Relaxed point defects in HgGaSbTe (R3m)

Each is one defect in a periodic cell, named by the atoms that it adds and removes. Nearby atoms may have rearranged, and its site needn't be the most stable one. Unless it was free, the lattice is the bulk crystal's, which may come from another functional.

One Te vacancy (Ga12Hg12Sb12Te11, charge +2), relaxed in r2SCAN+rVV10:
47
Lattice="-8.8442 2.5531 -7.4033 -2.211 -8.9358 -7.4033 -11.0552 1.2765 7.4033" pbc="T T T"
Sb -11.07 -6.369 -11.909
Ga -11.101 -3.793 -11.223
Te -15.515 -3.779 -8.655
Te -4.333 -7.605 -8.637
Te -11.056 -3.801 -8.595
Te -6.647 -3.85 -8.606
Te -8.744 0.052 -8.632
Hg -13.279 -5.079 -7.453
Hg -8.849 -5.158 -7.441
Hg -10.957 -1.22 -7.418
Hg -4.427 -5.067 -7.324
Hg -6.581 -1.325 -7.332
Hg -15.367 -1.236 -7.335
Hg -17.318 -5.3 -7.216
Hg -9.158 2.365 -7.164
Sb -13.343 -5.09 -4.706
Sb -8.817 -5.082 -4.699
Sb -11.076 -1.246 -4.694
Sb -13.257 2.538 -4.686
Sb -17.712 -5.103 -4.56
Sb -4.463 -5.101 -4.624
Sb -15.487 -1.267 -4.632
Sb -6.668 -1.29 -4.632
Sb -19.917 -1.267 -4.543
Ga -11.074 -6.383 -4.386
Ga -15.491 -6.439 -3.86
Ga -6.648 -6.427 -3.886
Ga -13.251 -2.535 -3.896
Ga -8.904 -2.531 -3.896
Ga -15.47 1.304 -3.901
Ga -4.457 -2.552 -3.842
Ga -17.671 -2.532 -3.827
Ga -6.647 1.245 -3.828
Ga -11.082 1.27 -3.792
Te -8.823 -2.681 -1.267
Te -13.288 -2.602 -1.255
Te -15.538 1.295 -1.26
Te -4.378 -2.541 -1.222
Te -11.075 1.247 -1.177
Te -6.603 1.211 -1.2
Hg -8.82 -0.104 -0.088
Hg -13.313 -0.02 -0.042
Hg -4.303 0.021 -0.002
Hg -11.054 -3.398 0.203
Sb -8.878 -0.057 2.663
Sb -13.328 -0.023 2.692
Ga -11.115 -1.23 3.548

One Te vacancy (Ga12Hg12Sb12Te11, charge -2), relaxed in r2SCAN+rVV10:
47
Lattice="-8.8442 2.5531 -7.4033 -2.211 -8.9358 -7.4033 -11.0552 1.2765 7.4033" pbc="T T T"
Sb -11.049 -6.355 -12.199
Ga -11.003 -3.815 -11.287
Te -4.206 -7.682 -8.631
Te -15.708 -3.873 -8.611
Te -6.686 -3.863 -8.625
Te -11.09 -3.773 -8.635
Te -8.775 0.191 -8.616
Hg -18.254 -4.84 -7.462
Hg -10.96 -1.183 -7.365
Hg -8.926 -5.16 -7.317
Hg -13.36 -5.003 -7.336
Sb -19.921 -1.281 -4.899
Sb -17.743 -5.103 -4.691
Sb -4.424 -5.109 -4.666
Sb -15.524 -1.277 -4.652
Sb -6.656 -1.266 -4.652
Sb -13.272 2.566 -4.653
Sb -8.965 -5.175 -4.588
Sb -13.193 -5.093 -4.612
Sb -11.057 -1.297 -4.634
Ga -15.451 -6.302 -3.901
Ga -6.677 -6.335 -3.867
Ga -17.78 -2.536 -3.878
Ga -4.412 -2.534 -3.88
Ga -15.515 1.287 -3.871
Ga -11.024 1.289 -3.899
Ga -13.312 -2.553 -3.842
Ga -8.829 -2.622 -3.843
Ga -6.683 1.303 -3.834
Ga -11.106 -6.361 -3.154
Te -9.059 -2.736 -1.188
Te -13.106 -2.634 -1.18
Te -4.437 -2.568 -1.22
Te -6.638 1.178 -1.193
Te -10.977 1.343 -1.231
Te -15.491 1.4 -1.196
Hg -11.045 -4.81 -0.346
Hg -12.537 -7.3 -0.181
Hg -15.431 -3.803 -0.019
Hg -6.69 -3.817 -0.005
Hg -17.683 -0.008 -0.002
Hg -13.184 0.042 0.016
Hg -4.266 0.035 0.011
Hg -8.874 -0.123 0.111
Sb -13.238 0.023 2.763
Sb -8.836 0.104 2.836
Ga -10.984 -1.318 3.5

One Te vacancy (Ga12Hg12Sb12Te11, charge -1, atomic moments summing to 0.6 μB), relaxed in r2SCAN+rVV10:
47
Lattice="-8.8442 2.5531 -7.4033 -2.211 -8.9358 -7.4033 -11.0552 1.2765 7.4033" pbc="T T T"
Sb -11.041 -6.282 -12.022
Ga -10.944 -3.671 -11.3
Te -4.194 -7.7 -8.599
Te -6.618 -3.876 -8.625
Te -15.672 -3.804 -8.6
Te -11.038 -3.742 -8.637
Te -8.797 0.115 -8.599
Hg -8.869 -5.16 -7.43
Hg -21.506 -4.971 -7.351
Hg -13.325 -4.971 -7.433
Hg -17.959 -5.081 -7.317
Hg -6.695 -1.357 -7.324
Hg -10.987 -1.179 -7.317
Sb -4.421 -5.053 -4.656
Sb -13.298 -4.993 -4.686
Sb -8.835 -5.036 -4.689
Sb -17.745 -5.022 -4.565
Sb -15.532 -1.21 -4.621
Sb -11.066 -1.245 -4.594
Sb -6.671 -1.226 -4.582
Sb -13.272 2.603 -4.639
Ga -17.823 -2.408 -3.867
Ga -15.469 -6.308 -3.842
Ga -6.637 -6.319 -3.849
Ga -13.324 -2.465 -3.766
Ga -4.429 -2.497 -3.832
Ga -11.049 1.327 -3.845
Ga -6.672 1.333 -3.761
Ga -15.514 1.35 -3.834
Ga -11.066 -6.22 -3.749
Ga -8.849 -2.529 -3.722
Te -4.462 -2.59 -1.18
Te -15.526 1.295 -1.17
Te -11.04 1.333 -1.187
Hg -11.001 -5.456 -1.134
Te -9.194 -2.804 -1.108
Te -13.031 -2.703 -1.149
Te -6.639 1.142 -1.13
Hg -15.349 -3.82 -0.003
Hg -6.779 -3.711 0.028
Hg -13.231 -0.068 0.025
Hg -4.228 0.003 0.026
Hg -8.915 -0.131 0.098
Sb -11.056 -3.75 2.353
Sb -13.27 0.047 2.774
Sb -8.891 0.113 2.849
Ga -11.056 -1.328 3.534

One Sb vacancy (Ga12Hg12Sb11Te12, charge -3), loosely relaxed in r2SCAN+rVV10:
47
Lattice="-8.8442 2.5531 -7.4033 -2.211 -8.9358 -7.4033 -11.0552 1.2765 7.4033" pbc="T T T"
Ga -11.132 -4.445 -11.245
Te -6.65 -3.89 -8.679
Te -15.431 -3.834 -8.675
Te -11.105 -3.662 -8.608
Te -8.801 0.232 -8.607
Te -4.244 -7.721 -8.521
Hg -17.732 -5.013 -7.528
Hg -6.72 -1.291 -7.468
Hg -13.124 -5.182 -7.369
Hg -8.96 -5.107 -7.444
Hg -15.372 -1.269 -7.44
Hg -10.892 -1.135 -7.31
Hg -8.67 1.843 -5.603
Sb -17.529 -5.073 -4.774
Sb -4.369 -5.185 -4.657
Sb -8.898 -5.027 -4.693
Sb -6.615 -1.355 -4.716
Sb -15.49 -1.246 -4.694
Sb -13.282 -5.13 -4.638
Sb -20.038 -1.386 -4.62
Sb -11.131 -1.147 -4.589
Ga -6.495 1.288 -4.223
Ga -10.979 1.627 -4.216
Ga -6.676 -6.271 -3.925
Ga -4.415 -2.627 -3.86
Ga -17.727 -2.525 -3.928
Ga -13.273 -2.545 -3.868
Ga -8.918 -2.474 -3.882
Ga -15.549 1.333 -3.922
Ga -11.055 -6.345 -3.768
Ga -15.442 -6.408 -3.736
Te -6.759 1.352 -1.528
Te -11.035 1.354 -1.445
Te -15.471 1.256 -1.269
Te -11.312 -6.565 -1.16
Te -8.859 -2.574 -1.23
Te -13.208 -2.533 -1.217
Te -4.385 -2.421 -1.22
Hg -8.863 0.061 -0.052
Hg -4.481 0.314 -0.113
Hg -10.979 -4.037 0.048
Hg -15.437 -3.826 0.009
Hg -13.13 0.087 0.003
Sb -4.582 0.132 2.636
Sb -13.271 -0.023 2.75
Sb -8.935 0.04 2.696
Ga -11.069 -1.375 3.572

One Sb vacancy (Ga12Hg12Sb11Te12, charge +1), relaxed in r2SCAN+rVV10:
47
Lattice="-8.8442 2.5531 -7.4033 -2.211 -8.9358 -7.4033 -11.0552 1.2765 7.4033" pbc="T T T"
Ga -11 -4.094 -11.291
Te -11.024 -3.756 -8.661
Te -4.516 -7.613 -8.617
Te -15.457 -3.864 -8.613
Te -6.646 -3.832 -8.628
Te -8.856 -0.107 -8.633
Hg -8.863 -5.12 -7.421
Hg -13.151 -5.012 -7.352
Hg -15.563 -1.337 -7.36
Hg -17.559 -5.196 -7.288
Hg -4.449 -5.023 -7.317
Hg -6.591 -1.336 -7.301
Hg -11.16 -1.145 -7.339
Sb -8.821 -5.084 -4.704
Sb -4.359 -5.179 -4.616
Sb -17.762 -5.097 -4.598
Sb -13.274 -5.096 -4.63
Sb -19.913 -1.339 -4.618
Sb -15.451 -1.256 -4.648
Sb -11.02 -1.308 -4.63
Sb -6.667 -1.163 -4.602
Sb -13.282 2.604 -4.641
Ga -15.523 -6.362 -3.868
Ga -11.017 -6.355 -3.897
Ga -17.641 -2.532 -3.864
Ga -4.4 -2.536 -3.887
Ga -6.914 1.509 -3.92
Ga -6.624 -6.325 -3.834
Ga -8.784 -2.562 -3.831
Ga -13.271 -2.549 -3.842
Ga -15.482 1.281 -3.834
Ga -11.377 1.096 -3.646
Te -10.833 -6.29 -1.251
Te -4.52 -2.599 -1.26
Te -6.568 1.283 -1.285
Te -13.284 -2.573 -1.214
Te -8.868 -2.535 -1.204
Te -15.496 1.245 -1.208
Te -10.999 1.295 -1.124
Hg -4.39 -0.131 0.05
Hg -13.282 -0.026 0.025
Hg -8.67 0.021 0.049
Hg -11.065 -3.751 0.089
Sb -13.249 0.01 2.754
Sb -8.838 -0.004 2.767
Ga -11.058 -1.321 3.522
Hg -10.953 1.336 6.5

One Sb vacancy (Ga12Hg12Sb11Te12, charge -1), relaxed in r2SCAN+rVV10:
47
Lattice="-8.8442 2.5531 -7.4033 -2.211 -8.9358 -7.4033 -11.0552 1.2765 7.4033" pbc="T T T"
Hg -11.152 -6.478 -11.823
Ga -10.913 -3.769 -11.334
Te -15.492 -3.872 -8.685
Te -11.087 -3.791 -8.719
Te -6.659 -3.844 -8.681
Te -4.175 -7.773 -8.598
Te -8.803 0.251 -8.639
Hg -17.831 -5.002 -7.527
Hg -15.42 -1.31 -7.455
Hg -10.867 -1.154 -7.452
Hg -13.241 -5.201 -7.443
Hg -8.888 -5.138 -7.445
Sb -4.402 -5.165 -4.773
Sb -17.545 -5.087 -4.784
Sb -19.819 -1.235 -4.787
Sb -6.678 -1.201 -4.751
Sb -13.39 2.564 -4.754
Sb -13.234 -5.161 -4.708
Sb -8.834 -5.063 -4.702
Sb -15.472 -1.262 -4.725
Sb -11.121 -1.292 -4.726
Ga -11.161 1.303 -4.017
Ga -6.511 1.454 -3.967
Ga -6.629 -6.382 -3.917
Ga -17.647 -2.552 -3.915
Ga -13.289 -2.595 -3.933
Ga -8.87 -2.486 -3.908
Ga -4.436 -2.546 -3.887
Ga -15.568 1.3 -3.94
Ga -15.415 -6.403 -3.805
Ga -11.002 -6.353 -3.795
Te -13.244 -2.568 -1.29
Te -8.855 -2.604 -1.275
Te -4.409 -2.54 -1.267
Te -11.12 1.215 -1.33
Te -6.632 1.246 -1.337
Te -15.482 1.281 -1.298
Te -11.372 -6.585 -1.205
Hg -11.024 -4.035 -0.128
Hg -15.456 -3.91 -0.125
Hg -8.87 -0.017 -0.064
Hg -17.748 0.052 -0.097
Hg -4.278 0.127 -0.079
Hg -13.293 -0.018 0.002
Sb -13.29 -0.019 2.72
Sb -8.916 0.049 2.67
Ga -11.061 -1.267 3.569

One Sb vacancy (Ga12Hg12Sb11Te12, charge -2, atomic moments summing to 0.6 μB), loosely relaxed in r2SCAN+rVV10:
47
Lattice="-8.8442 2.5531 -7.4033 -2.211 -8.9358 -7.4033 -11.0552 1.2765 7.4033" pbc="T T T"
Hg -11.149 -6.556 -11.941
Ga -10.978 -3.942 -11.393
Te -15.454 -3.852 -8.687
Te -6.597 -3.896 -8.673
Te -11.09 -3.735 -8.724
Te -4.211 -7.81 -8.585
Te -8.738 0.268 -8.581
Hg -17.779 -4.978 -7.53
Hg -13.179 -5.184 -7.438
Hg -8.907 -5.02 -7.417
Hg -15.302 -1.279 -7.437
Hg -10.859 -1.117 -7.443
Sb -4.424 -5.185 -4.761
Sb -17.588 -5.119 -4.777
Sb -6.649 -1.319 -4.763
Sb -13.434 2.55 -4.788
Sb -13.278 -5.196 -4.7
Sb -8.863 -5.074 -4.677
Sb -15.513 -1.288 -4.71
Sb -11.164 -1.314 -4.723
Sb -19.884 -1.245 -4.717
Ga -11.177 1.299 -4.11
Ga -6.592 1.346 -4.124
Ga -6.651 -6.406 -3.927
Ga -17.707 -2.583 -3.909
Ga -13.328 -2.633 -3.921
Ga -4.452 -2.629 -3.887
Ga -8.89 -2.493 -3.897
Ga -15.594 1.287 -3.927
Ga -15.472 -6.426 -3.789
Ga -11.039 -6.354 -3.762
Te -11.082 1.255 -1.402
Te -6.716 1.358 -1.416
Te -8.796 -2.569 -1.255
Te -13.184 -2.535 -1.284
Te -4.369 -2.453 -1.268
Te -15.447 1.296 -1.289
Te -11.356 -6.538 -1.155
Hg -10.931 -3.974 -0.059
Hg -15.317 -3.931 -0.101
Hg -17.687 -0.007 -0.109
Hg -4.446 0.323 -0.118
Hg -8.828 0.035 -0.043
Hg -13.18 0.055 0.03
Sb -13.31 -0.048 2.746
Sb -8.944 0.053 2.694
Ga -11.068 -1.273 3.618

One Hg vacancy (Ga12Hg11Sb12Te12, charge -2), relaxed in r2SCAN+rVV10:
47
Lattice="-8.8442 2.5531 -7.4033 -2.211 -8.9358 -7.4033 -11.0552 1.2765 7.4033" pbc="T T T"
Sb -11.071 -6.382 -12.511
Ga -11.069 -3.972 -11.323
Te -11.057 -3.801 -8.659
Te -4.182 -7.758 -8.568
Te -15.51 -3.86 -8.604
Te -6.634 -3.84 -8.599
Te -8.794 0.266 -8.562
Hg -4.388 -5.216 -7.4
Hg -8.867 -5.127 -7.374
Hg -17.832 -5.003 -7.421
Hg -15.428 -1.265 -7.39
Hg -10.861 -1.204 -7.417
Hg -6.708 -1.215 -7.405
Hg -13.208 -5.094 -7.345
Sb -17.732 -5.123 -4.671
Sb -4.419 -5.113 -4.654
Sb -19.939 -1.298 -4.662
Sb -11.061 -1.259 -4.672
Sb -6.647 -1.264 -4.656
Sb -13.259 2.548 -4.681
Sb -13.286 -5.118 -4.616
Sb -8.878 -5.124 -4.627
Sb -15.502 -1.285 -4.649
Ga -8.853 -2.55 -3.85
Ga -10.938 1.35 -3.929
Ga -6.772 1.345 -3.928
Ga -6.635 -6.384 -3.849
Ga -15.529 -6.346 -3.762
Ga -17.726 -2.573 -3.842
Ga -13.264 -2.544 -3.845
Ga -4.417 -2.541 -3.85
Ga -15.471 1.283 -3.845
Ga -11.067 -6.386 -3.715
Te -11.006 1.296 -1.258
Te -6.619 1.259 -1.267
Te -8.877 -2.584 -1.201
Te -13.244 -2.548 -1.203
Te -4.386 -2.536 -1.206
Te -15.456 1.278 -1.204
Te -11.378 -6.58 -1.117
Hg -11.024 -4.028 -0.008
Hg -13.198 0.025 0.049
Hg -4.276 0.123 -0.023
Hg -8.795 0.014 0.057
Sb -13.246 0.018 2.785
Sb -8.868 -0.005 2.787
Ga -11.054 -1.327 3.647

One Ga vacancy (Ga11Hg12Sb12Te12, charge -3), loosely relaxed in r2SCAN+rVV10:
47
Lattice="-8.8442 2.5531 -7.4033 -2.211 -8.9358 -7.4033 -11.0552 1.2765 7.4033" pbc="T T T"
Sb -11.084 -6.392 -12.091
Ga -11.069 -3.839 -11.242
Te -4.4 -7.677 -8.646
Te -15.484 -3.885 -8.642
Te -11.065 -3.877 -8.612
Te -6.642 -3.846 -8.639
Te -8.851 0.011 -8.645
Hg -21.866 -4.986 -7.412
Hg -17.875 -4.954 -7.43
Hg -11.012 -1.301 -7.38
Hg -13.301 -5.06 -7.189
Hg -8.778 -5.082 -7.191
Sb -17.724 -5.12 -4.701
Sb -4.444 -5.118 -4.669
Sb -19.931 -1.302 -4.695
Sb -15.503 -1.274 -4.699
Sb -6.652 -1.284 -4.674
Sb -13.305 2.546 -4.661
Sb -11.079 -1.304 -4.647
Sb -13.107 -5.159 -4.489
Sb -9.087 -5.25 -4.484
Ga -15.431 -6.285 -3.914
Ga -6.718 -6.334 -3.898
Ga -8.837 -2.657 -3.901
Ga -17.709 -2.566 -3.884
Ga -13.331 -2.6 -3.891
Ga -4.399 -2.538 -3.892
Ga -15.565 1.273 -3.891
Ga -11.088 1.26 -3.852
Ga -6.652 1.275 -3.851
Te -11.054 -6.398 -1.592
Te -8.9 -2.565 -1.239
Te -4.425 -2.56 -1.24
Te -13.218 -2.538 -1.224
Te -15.43 1.295 -1.226
Te -10.973 1.308 -1.211
Te -6.677 1.283 -1.219
Hg -11.016 -4.102 -0.016
Hg -6.662 -3.856 -0.038
Hg -15.414 -3.823 -0.004
Hg -17.641 0.035 -0.01
Hg -13.18 0.034 0.029
Hg -4.41 0.044 0.007
Hg -8.79 -0.106 0.207
Sb -13.226 0.028 2.762
Sb -8.83 0.183 2.903
Ga -10.953 -1.282 3.489

One Ga vacancy (Ga11Hg12Sb12Te12, charge -2, atomic moments summing to 0.6 μB), relaxed in r2SCAN+rVV10:
47
Lattice="-8.8442 2.5531 -7.4033 -2.211 -8.9358 -7.4033 -11.0552 1.2765 7.4033" pbc="T T T"
Sb -11.064 -6.384 -12.096
Ga -11.063 -3.833 -11.24
Te -4.41 -7.68 -8.637
Te -15.5 -3.887 -8.634
Te -11.062 -3.88 -8.612
Te -6.648 -3.85 -8.633
Te -8.855 0.005 -8.637
Hg -21.878 -4.992 -7.418
Hg -17.898 -4.944 -7.438
Hg -11.024 -1.307 -7.394
Hg -13.293 -5.065 -7.221
Hg -8.78 -5.084 -7.187
Sb -17.724 -5.108 -4.706
Sb -4.439 -5.116 -4.668
Sb -19.923 -1.305 -4.7
Sb -15.495 -1.284 -4.697
Sb -11.054 -1.294 -4.661
Sb -6.648 -1.283 -4.674
Sb -13.284 2.563 -4.668
Sb -13.148 -5.15 -4.514
Sb -9.089 -5.247 -4.484
Ga -15.447 -6.311 -3.893
Ga -6.709 -6.32 -3.893
Ga -8.823 -2.654 -3.895
Ga -17.7 -2.56 -3.867
Ga -13.273 -2.564 -3.856
Ga -4.408 -2.543 -3.886
Ga -15.499 1.281 -3.863
Ga -11.063 1.274 -3.862
Ga -6.642 1.273 -3.844
Te -11.094 -6.406 -1.638
Te -8.908 -2.573 -1.231
Te -4.432 -2.561 -1.238
Te -13.227 -2.536 -1.21
Te -15.441 1.3 -1.216
Te -10.976 1.305 -1.221
Te -6.681 1.285 -1.215
Hg -11.021 -4.117 -0.022
Hg -6.657 -3.854 -0.038
Hg -15.43 -3.828 0
Hg -17.654 0.02 -0.007
Hg -4.424 0.037 0.001
Hg -13.167 0.051 0.034
Hg -8.795 -0.099 0.187
Sb -13.238 0.017 2.763
Sb -8.828 0.144 2.888
Ga -10.969 -1.285 3.506

One interstitial Te atom (Ga12Hg12Sb12Te13, charge -2), relaxed in r2SCAN+rVV10:
49
Lattice="-8.8442 2.5531 -7.4033 -2.211 -8.9358 -7.4033 -11.0552 1.2765 7.4033" pbc="T T T"
Sb -11.223 -6.239 -12.005
Ga -11.209 -3.661 -11.191
Te -8.469 -7.576 -8.707
Te -4.24 -7.756 -8.602
Te -11.111 -3.847 -8.565
Te -15.552 -3.71 -8.603
Te -6.584 -3.779 -8.548
Te -8.479 -0.316 -8.443
Hg -17.484 -5.365 -7.351
Hg -13.387 -5.089 -7.392
Hg -8.805 -5.048 -7.363
Hg -4.472 -5.27 -7.294
Hg -10.739 -1.335 -7.213
Hg -8.648 2.178 -7.245
Sb -13.511 -5.141 -4.675
Sb -17.906 -4.933 -4.668
Sb -19.978 -1.339 -4.682
Sb -9.009 -5.055 -4.641
Sb -4.556 -4.897 -4.584
Sb -15.625 -1.214 -4.605
Sb -11.314 -1.224 -4.563
Sb -13.353 2.652 -4.613
Sb -6.962 -1.208 -4.465
Ga -11.231 -6.392 -3.991
Ga -13.465 -2.594 -3.852
Ga -6.817 1.395 -3.866
Ga -15.819 -6.264 -3.82
Ga -6.729 -6.264 -3.835
Ga -17.808 -2.47 -3.781
Ga -9.149 -2.517 -3.762
Ga -15.525 1.338 -3.763
Ga -11.173 1.361 -3.832
Ga -4.717 -2.335 -3.684
Te -10.973 -6.797 -1.403
Te -13.266 -2.842 -1.251
Te -15.052 1.071 -1.188
Te -10.858 1.32 -1.248
Te -4.395 -2.718 -1.073
Te -9.13 -2.557 -1.121
Hg -8.387 0.109 -0.132
Hg -11.117 -4.479 0.06
Hg -6.813 -3.631 0.065
Hg -4.097 -0.191 0.1
Hg -12.142 -0.715 0.281
Hg -17.198 0.018 0.315
Sb -14.191 0.474 2.226
Ga -11.022 -1.282 2.464
Sb -8.746 0.042 2.57
Te -12.574 -0.501 4.31

One interstitial Te atom (Ga12Hg12Sb12Te13, charge -1, atomic moments summing to 0.6 μB), loosely relaxed in r2SCAN+rVV10:
49
Lattice="-8.8442 2.5531 -7.4033 -2.211 -8.9358 -7.4033 -11.0552 1.2765 7.4033" pbc="T T T"
Sb -11.162 -6.307 -11.99
Ga -11.15 -3.73 -11.23
Te -4.3 -7.758 -8.593
Te -11.097 -3.876 -8.598
Te -6.63 -3.757 -8.555
Te -15.531 -3.745 -8.606
Te -8.582 -0.28 -8.441
Hg -4.497 -5.223 -7.384
Hg -13.366 -5.094 -7.378
Hg -17.534 -5.27 -7.319
Hg -8.818 -5.074 -7.348
Hg -8.704 2.253 -7.257
Hg -10.854 -1.38 -7.234
Sb -13.411 -5.109 -4.66
Sb -19.968 -1.313 -4.718
Sb -8.937 -5.059 -4.628
Sb -4.505 -5.013 -4.648
Sb -17.842 -4.913 -4.62
Sb -15.574 -1.227 -4.589
Sb -11.219 -1.248 -4.554
Sb -13.347 2.611 -4.61
Sb -6.806 -1.242 -4.438
Ga -11.157 -6.371 -3.956
Ga -15.689 -6.262 -3.829
Ga -6.697 -6.316 -3.835
Ga -13.392 -2.564 -3.817
Ga -9.028 -2.525 -3.756
Ga -17.786 -2.428 -3.787
Ga -15.546 1.318 -3.795
Ga -11.149 1.328 -3.825
Ga -6.727 1.37 -3.846
Ga -4.51 -2.506 -3.691
Te -11.004 -6.76 -1.362
Te -6.331 1.339 -1.257
Te -13.248 -2.793 -1.202
Te -15.142 1.133 -1.207
Te -10.871 1.305 -1.224
Te -9.08 -2.578 -1.123
Te -4.454 -2.723 -1.046
Hg -8.46 0.062 -0.101
Hg -11.088 -4.39 0.021
Hg -6.823 -3.705 0.095
Hg -4.201 -0.162 0.096
Hg -12.471 -0.485 0.253
Hg -17.249 -0.012 0.296
Sb -14.293 0.582 2.131
Ga -11.111 -1.242 2.406
Sb -8.811 0.051 2.597
Te -12.643 -0.57 4.336

One interstitial Sb atom (Ga12Hg12Sb13Te12, charge +1), loosely relaxed in r2SCAN+rVV10:
49
Lattice="-8.8442 2.5531 -7.4033 -2.211 -8.9358 -7.4033 -11.0552 1.2765 7.4033" pbc="T T T"
Hg -10.925 -6.283 -13.918
Sb -10.993 -6.333 -11.289
Ga -10.985 -3.682 -11.063
Te -4.705 -7.495 -8.814
Te -8.8 -0.297 -8.81
Te -6.553 -3.804 -8.681
Te -15.509 -3.855 -8.645
Te -11.009 -3.659 -8.45
Hg -8.748 -5.09 -7.57
Hg -13.257 -5.014 -7.465
Hg -17.719 -5.231 -7.426
Hg -15.496 -1.314 -7.4
Hg -4.387 -5.094 -7.309
Hg -6.565 -1.313 -7.326
Hg -11.078 -1.074 -7.241
Sb -8.69 -5.011 -4.865
Sb -13.219 -5.051 -4.744
Sb -17.715 -5.019 -4.741
Sb -19.854 -1.322 -4.731
Sb -15.412 -1.226 -4.697
Sb -4.361 -5.078 -4.606
Sb -10.986 -1.194 -4.551
Sb -6.595 -1.22 -4.621
Sb -13.18 2.587 -4.543
Ga -10.895 -6.29 -4.193
Ga -15.495 -6.284 -4.046
Ga -6.594 -6.323 -3.865
Ga -17.605 -2.49 -3.906
Ga -13.212 -2.518 -3.913
Ga -8.782 -2.534 -3.866
Ga -4.379 -2.507 -3.88
Ga -15.445 1.323 -3.905
Ga -6.477 1.282 -3.677
Ga -11.065 1.289 -3.596
Te -10.654 -6.14 -1.573
Te -13.337 -2.538 -1.277
Te -15.491 1.224 -1.27
Te -8.877 -2.615 -1.243
Te -4.448 -2.603 -1.247
Te -6.437 1.188 -1.066
Te -11.046 1.253 -1
Hg -8.713 -0.091 -0.082
Hg -11.204 -3.774 -0.013
Hg -13.297 -0.019 0.045
Hg -4.233 -0.208 0.179
Sb -8.791 0.021 2.64
Sb -13.234 0.035 2.747
Ga -10.996 -1.32 3.361
Sb -10.947 1.351 5.675

One interstitial Sb atom (Ga12Hg12Sb13Te12, charge +3), loosely relaxed in r2SCAN+rVV10:
49
Lattice="-8.8442 2.5531 -7.4033 -2.211 -8.9358 -7.4033 -11.0552 1.2765 7.4033" pbc="T T T"
Sb -11.061 -6.365 -12.114
Ga -11.085 -3.789 -11.376
Te -11.04 -4.105 -8.767
Te -6.564 -3.809 -8.688
Te -4.453 -7.67 -8.626
Te -15.318 -3.823 -8.644
Te -8.865 -0.04 -8.625
Hg -13.216 -5.307 -7.375
Hg -17.426 -5.13 -7.357
Hg -8.666 -4.985 -7.357
Hg -21.526 -4.784 -7.361
Sb -11.05 1.268 -7.36
Hg -15.543 -1.407 -7.289
Hg -11.009 -1.908 -7.249
Sb -17.695 -5.094 -4.664
Sb -13.332 -5.125 -4.677
Sb -8.899 -5.11 -4.678
Sb -19.923 -1.252 -4.679
Sb -4.488 -5.093 -4.604
Sb -15.512 -1.256 -4.605
Sb -11.101 -1.307 -4.6
Sb -6.677 -1.299 -4.599
Sb -13.334 2.583 -4.619
Ga -11.119 -6.384 -3.96
Ga -6.627 1.273 -3.958
Ga -15.517 -6.439 -3.908
Ga -6.701 -6.351 -3.85
Ga -13.336 -2.583 -3.875
Ga -17.727 -2.54 -3.911
Ga -4.407 -2.521 -3.872
Ga -15.556 1.299 -3.884
Ga -11.081 1.293 -3.935
Ga -8.872 -2.591 -3.846
Te -10.7 -6.241 -1.364
Te -6.902 1.458 -1.352
Te -13.2 -2.677 -1.253
Te -11.187 1.169 -1.311
Te -15.535 1.312 -1.252
Te -8.698 -2.481 -1.235
Te -4.44 -2.49 -1.205
Hg -13.399 -0.125 -0.093
Hg -10.857 -3.721 0.029
Hg -8.959 0.041 0.027
Hg -15.411 -3.618 0.121
Hg -17.485 -0.097 0.132
Hg -4.935 0.405 0.128
Sb -13.316 -0.006 2.631
Sb -8.922 0 2.729
Ga -11.144 -1.251 3.495

One interstitial Sb atom (Ga12Hg12Sb13Te12, charge -1), loosely relaxed in r2SCAN+rVV10:
49
Lattice="-8.8442 2.5531 -7.4033 -2.211 -8.9358 -7.4033 -11.0552 1.2765 7.4033" pbc="T T T"
Sb -9.671 -5.976 -12.809
Sb -12.326 -5.704 -12.358
Ga -11.316 -3.62 -11.061
Te -8.861 -0.74 -8.959
Te -6.475 -4.091 -8.675
Te -15.464 -3.862 -8.622
Te -11.239 -3.82 -8.451
Te -4.084 -7.91 -8.407
Hg -8.861 -4.996 -7.506
Hg -15.365 -1.346 -7.355
Hg -13.358 -5.311 -7.306
Hg -4.183 -5.331 -7.266
Hg -17.785 -4.886 -7.345
Hg -6.35 -1.675 -7.31
Hg -11.158 -1.14 -7.301
Hg -8.05 1.213 -7.322
Sb -8.794 -4.986 -4.775
Sb -20.036 -1.356 -4.75
Sb -17.397 -5.104 -4.61
Sb -13.201 -5.038 -4.615
Sb -4.548 -4.834 -4.583
Sb -15.543 -1.233 -4.64
Sb -11.114 -1.169 -4.585
Sb -6.701 -1.207 -4.638
Sb -13.523 2.593 -4.54
Ga -10.946 -6.253 -3.984
Ga -6.669 -6.299 -3.851
Ga -17.738 -2.546 -3.899
Ga -13.308 -2.486 -3.834
Ga -8.908 -2.485 -3.844
Ga -4.541 -2.37 -3.755
Ga -15.709 1.313 -3.838
Ga -6.362 1.27 -3.822
Ga -11.298 1.328 -3.66
Ga -15.28 -6.341 -3.623
Te -11.185 -6.462 -1.416
Te -8.843 -2.707 -1.227
Te -13.313 -2.458 -1.199
Te -6.637 1.309 -1.232
Te -15.626 1.373 -1.196
Te -4.476 -2.384 -1.132
Te -11.08 1.101 -1.086
Hg -11.147 -3.945 -0.087
Hg -8.687 -0.193 0
Hg -13.451 0.134 0.115
Hg -4.338 0.252 0.141
Sb -8.977 0.085 2.69
Sb -13.37 0.114 2.83
Ga -11.179 -1.286 3.317
